Relaxed structures: P-6m2 WC(10-10) on Cmcm YGe3(010)

2 cells of WC(10-10) on 1 of YGe3(010), with [1-21-3] along [001]; the film is strained by −1.0% and −4.7% in the plane and +1.7% along its normal. The learned potential PET-MAD placed the film on the substrate, for up to three pairs of terminations. DFT then relaxed up to 6 Å on each side of the interface, with the rest of the substrate held and the rest of the film rigid, and the same atoms of each slab alone.

The interface (10 C, 12 Ge, 10 W and 4 Y atoms), relaxed in r2SCAN+rVV10:
36
Lattice="3.8862 0 0 0 3.9983 0 0 0 46.08" pbc="T T F"
Ge 2.916 0 7.112
Ge 0.968 1.999 7.082
Ge 0.975 2.006 9.568
Ge 2.905 3.996 9.615
Y 2.915 1.999 11.877
Ge 0.972 0 12.841
Ge 2.915 0 14.438
Y 0.972 1.999 15.401
Ge 0.972 0 17.644
Ge 2.915 1.999 17.689
Ge 0.972 0 20.112
Ge 2.915 1.999 20.158
Y 2.909 0.012 22.414
Ge 0.965 2.016 23.385
Ge 2.906 2.015 24.964
Y 0.961 0.017 26.025
C 2.884 0.124 27.998
C 0.943 2.129 27.983
W 2.885 2.131 28.769
W 0.941 0.133 28.882
C 1.917 1.135 30.516
C 3.853 3.127 30.516
W 3.855 1.133 31.39
W 1.915 3.128 31.389
C 2.885 0.131 33.081
C 0.942 2.13 33.081
W 0.941 0.134 33.952
W 2.884 2.133 33.952
C 1.91 1.131 35.641
C 3.853 3.13 35.641
W 3.854 1.135 36.519
W 1.911 3.134 36.519
C 2.881 0.134 38.215
C 0.938 2.134 38.215
W 0.94 0.137 39.007
W 2.883 2.136 39.007

The strained slab of P-6m2 WC(10-10) alone (10 C and 10 W atoms), relaxed in r2SCAN+rVV10:
20
Lattice="3.8862 0 0 0 3.9983 0 0 0 24" pbc="T T F"
C 2.873 0.162 6.56
C 0.929 2.162 6.56
W 0.929 0.163 7.23
W 2.873 2.162 7.23
C 1.901 1.162 8.94
C 3.844 3.161 8.94
W 3.844 1.162 9.807
W 1.901 3.161 9.807
C 2.873 0.161 11.499
C 0.93 2.16 11.499
W 0.928 0.164 12.369
W 2.871 2.163 12.369
C 1.898 1.162 14.058
C 3.841 3.161 14.058
W 3.842 1.165 14.937
W 1.899 3.165 14.937
C 2.869 0.165 16.633
C 0.926 2.164 16.633
W 0.927 0.168 17.424
W 2.871 2.167 17.424

The interface (10 C, 12 Ge, 10 W and 4 Y atoms), relaxed in r2SCAN+rVV10:
36
Lattice="3.8862 0 0 0 3.9983 0 0 0 44.8" pbc="T T F"
Ge 2.942 0.005 6.599
Ge 0.972 1.987 6.579
Y 2.914 1.996 9.046
Ge 0.971 3.995 9.92
Ge 2.915 0 11.531
Y 0.972 1.999 12.494
Ge 0.972 0 14.736
Ge 2.915 1.999 14.782
Ge 0.972 0 17.205
Ge 2.915 1.999 17.251
Y 2.915 0 19.493
Ge 0.972 1.999 20.456
Ge 2.915 2.002 22.066
Y 0.972 0.004 23.024
Ge 0.99 2.005 25.248
Ge 2.917 0.018 25.256
C 2.917 0.007 27.215
C 0.973 2.007 27.212
W 0.973 0.008 28.017
W 2.916 2.007 28.006
C 1.945 1.008 29.679
C 0.001 3.005 29.678
W 0.001 1.007 30.551
W 1.945 3.006 30.551
C 2.917 0.006 32.236
C 0.974 2.006 32.236
W 0.972 0.009 33.106
W 2.915 2.009 33.106
C 1.942 1.007 34.796
C 3.885 3.006 34.796
W 3.885 1.011 35.674
W 1.942 3.01 35.674
C 2.912 0.01 37.37
C 0.969 2.009 37.37
W 0.971 0.013 38.161
W 2.914 2.012 38.161

The interface (10 C, 12 Ge, 10 W and 4 Y atoms), relaxed in r2SCAN+rVV10:
36
Lattice="3.8862 0 0 0 3.9983 0 0 0 44.8" pbc="T T F"
Y 2.913 0.003 6.662
Ge 0.97 2 7.179
Ge 2.916 1.999 8.895
Y 0.972 3.997 9.88
Ge 2.915 0 12.143
Ge 0.972 1.999 12.097
Ge 2.915 0 14.611
Ge 0.972 1.999 14.566
Y 2.915 1.999 16.854
Ge 0.972 0 17.817
Ge 2.915 0 19.414
Y 0.972 1.999 20.378
Ge 0.962 0.038 22.628
Ge 2.919 2.316 22.682
Ge 0.962 0.264 25.16
Ge 2.913 1.826 25.17
C 0.971 0.048 27.19
C 2.914 2.075 27.184
W 2.913 0.064 27.981
W 0.972 2.059 27.979
C 1.943 3.062 29.65
C 0 1.063 29.65
W 1.943 1.063 30.521
W 0 3.062 30.522
C 0.972 0.062 32.209
C 2.915 2.062 32.209
W 2.913 0.066 33.08
W 0.97 2.065 33.08
C 3.883 1.063 34.769
C 1.94 3.062 34.769
W 1.94 1.067 35.647
W 3.884 3.066 35.647
C 0.968 0.066 37.343
C 2.911 2.065 37.343
W 2.913 0.069 38.135
W 0.969 2.068 38.135
